Relaxed crystal structures

FePd7 (I4/mmm), relaxed in r2SCAN:
{"group": "I4/mmm", "cell": {"a": 3.892, "c": 15.489}, "sites": [["Fe", "2a", 0, 0, 0], ["Pd", "2b", 0, 0, 0.5], ["Pd", "4e", 0, 0, 0.2511], ["Pd", "8g", 0, 0.5, 0.1205]]}
